Relaxed structures: P-3m1 ZrSe2(0001) on Fm-3m Mg2Si(111)

4 cells of ZrSe2(0001) on 3 of Mg2Si(111), with [2-1-10] along [1-21]; the film is strained by +2.0% and +2.0% in the plane and −0.9% along its normal. The learned potential PET-MAD placed the film on the substrate, for up to three pairs of terminations. DFT then relaxed up to 6 Å on each side of the interface, with the rest of the substrate held and the rest of the film rigid, and the same atoms of each slab alone.

The interface (42 Mg, 32 Se, 21 Si and 16 Zr atoms), relaxed in r2SCAN+rVV10:
111
Lattice="0 7.7426 0 -6.7053 -3.8713 0 0 0 60.48" pbc="T T F"
Mg -2.235 -1.288 6.54
Mg -4.47 2.583 6.54
Mg 0 2.583 6.54
Si -4.47 0.001 7.218
Si 0 0.001 7.218
Si -2.235 3.872 7.218
Mg -4.469 -2.58 8.209
Mg -6.704 1.291 8.209
Mg -2.234 1.291 8.209
Mg -6.704 -3.871 9.988
Mg -4.469 0 9.988
Mg -2.234 3.872 9.988
Si -4.47 -2.58 10.921
Si -2.235 1.291 10.921
Si 0.001 5.162 10.921
Mg -2.235 -1.29 11.817
Mg -4.47 2.581 11.817
Mg 0 2.581 11.817
Mg -4.47 -2.581 13.642
Mg -2.235 1.29 13.642
Mg 0 5.162 13.642
Si -2.235 -1.29 14.555
Si -4.47 2.581 14.555
Si 0 2.581 14.555
Mg -4.47 0 15.467
Mg 0 0 15.467
Mg -2.235 3.871 15.467
Mg -2.235 -1.29 17.292
Mg -4.47 2.581 17.292
Mg 0 2.581 17.292
Si -4.47 0 18.204
Si 0 0 18.204
Si -2.235 3.871 18.204
Mg -4.47 -2.581 19.117
Mg -2.235 1.29 19.117
Mg 0 5.162 19.117
Mg -4.47 0 20.942
Mg 0 0 20.942
Mg -2.235 3.871 20.942
Si -4.47 -2.581 21.854
Si -2.235 1.29 21.854
Si 0 5.162 21.854
Mg -2.235 -1.29 22.767
Mg -4.47 2.581 22.767
Mg 0 2.581 22.767
Mg -4.47 -2.581 24.592
Mg -2.235 1.29 24.592
Mg 0 5.162 24.592
Si -2.235 -1.291 25.493
Si -4.47 2.58 25.492
Si 0 2.58 25.475
Mg -6.704 -3.868 26.45
Mg -4.474 -0.004 26.45
Mg -2.23 3.867 26.45
Mg -4.471 2.579 28.287
Mg -0.001 2.579 28.26
Mg -2.237 6.45 28.291
Si -6.703 -3.854 29.158
Si -4.489 -0.011 29.159
Si -2.22 3.856 29.159
Mg -2.233 1.288 30.148
Mg -4.473 5.159 30.148
Mg 0 5.157 30.143
Se -3.333 0.637 32.599
Se -6.703 2.531 32.599
Se -0.002 2.556 32.577
Se -3.38 4.5 32.598
Zr -4.487 -1.324 34.188
Zr -1.119 0.636 34.19
Zr -4.471 2.554 34.178
Zr -1.108 4.482 34.187
Se -5.59 0.618 35.696
Se -2.236 2.558 35.699
Se -5.59 4.49 35.698
Se -2.237 6.427 35.685
Se -3.354 0.616 38.726
Se -0.002 2.551 38.726
Se -3.354 4.487 38.726
Se -0.002 6.423 38.726
Zr -4.473 -1.319 40.26
Zr -1.12 0.617 40.26
Zr -4.473 2.553 40.26
Zr -1.12 4.488 40.26
Se -5.592 0.617 41.795
Se -2.24 2.553 41.795
Se -5.592 4.488 41.795
Se -2.24 6.424 41.795
Se -3.354 0.616 44.861
Se -0.002 2.551 44.861
Se -3.354 4.487 44.861
Se -0.002 6.423 44.861
Zr -4.473 -1.319 46.395
Zr -1.12 0.617 46.395
Zr -4.473 2.553 46.395
Zr -1.12 4.488 46.395
Se -5.592 0.617 47.929
Se -2.24 2.553 47.929
Se -5.592 4.488 47.929
Se -2.24 6.424 47.929
Se -3.358 0.626 50.955
Se -0.005 2.562 50.955
Se -3.358 4.498 50.955
Se -0.005 6.433 50.955
Zr -4.48 -1.318 52.477
Zr -1.128 0.618 52.477
Zr -4.48 2.554 52.477
Zr -1.128 4.489 52.477
Se -5.594 0.625 54.001
Se -2.241 2.561 54.001
Se -5.594 4.497 54.001
Se -2.241 6.433 54.001

The strained slab of P-3m1 ZrSe2(0001) alone (32 Se and 16 Zr atoms), relaxed in r2SCAN+rVV10:
48
Lattice="0 7.7426 0 -6.7053 -3.8713 0 0 0 34.56" pbc="T T F"
Se -3.357 0.616 6.609
Se -0.004 2.552 6.609
Se -3.357 4.488 6.609
Se -0.004 6.423 6.609
Zr -4.471 -1.323 8.136
Zr -1.119 0.613 8.136
Zr -4.471 2.548 8.136
Zr -1.119 4.484 8.136
Se -5.592 0.617 9.66
Se -2.24 2.552 9.66
Se -5.592 4.488 9.66
Se -2.24 6.424 9.66
Se -6.704 -1.323 12.677
Se -3.352 0.613 12.677
Se -6.704 2.548 12.677
Se -3.352 4.484 12.677
Zr -4.47 -1.322 14.211
Zr -1.118 0.614 14.211
Zr -4.47 2.55 14.211
Zr -1.118 4.485 14.211
Se -5.59 0.614 15.745
Se -2.237 2.55 15.745
Se -5.59 4.485 15.745
Se -2.237 6.421 15.745
Se -6.704 -1.323 18.811
Se -3.352 0.613 18.811
Se -6.704 2.548 18.811
Se -3.352 4.484 18.811
Zr -4.47 -1.322 20.346
Zr -1.118 0.614 20.346
Zr -4.47 2.55 20.346
Zr -1.118 4.485 20.346
Se -5.59 0.614 21.88
Se -2.237 2.55 21.88
Se -5.59 4.485 21.88
Se -2.237 6.421 21.88
Se -3.356 0.623 24.906
Se -0.003 2.559 24.906
Se -3.356 4.494 24.906
Se -0.003 6.43 24.906
Zr -4.478 -1.321 26.427
Zr -1.125 0.615 26.427
Zr -4.478 2.55 26.427
Zr -1.125 4.486 26.427
Se -5.591 0.622 27.951
Se -2.239 2.558 27.951
Se -5.591 4.494 27.951
Se -2.239 6.429 27.951
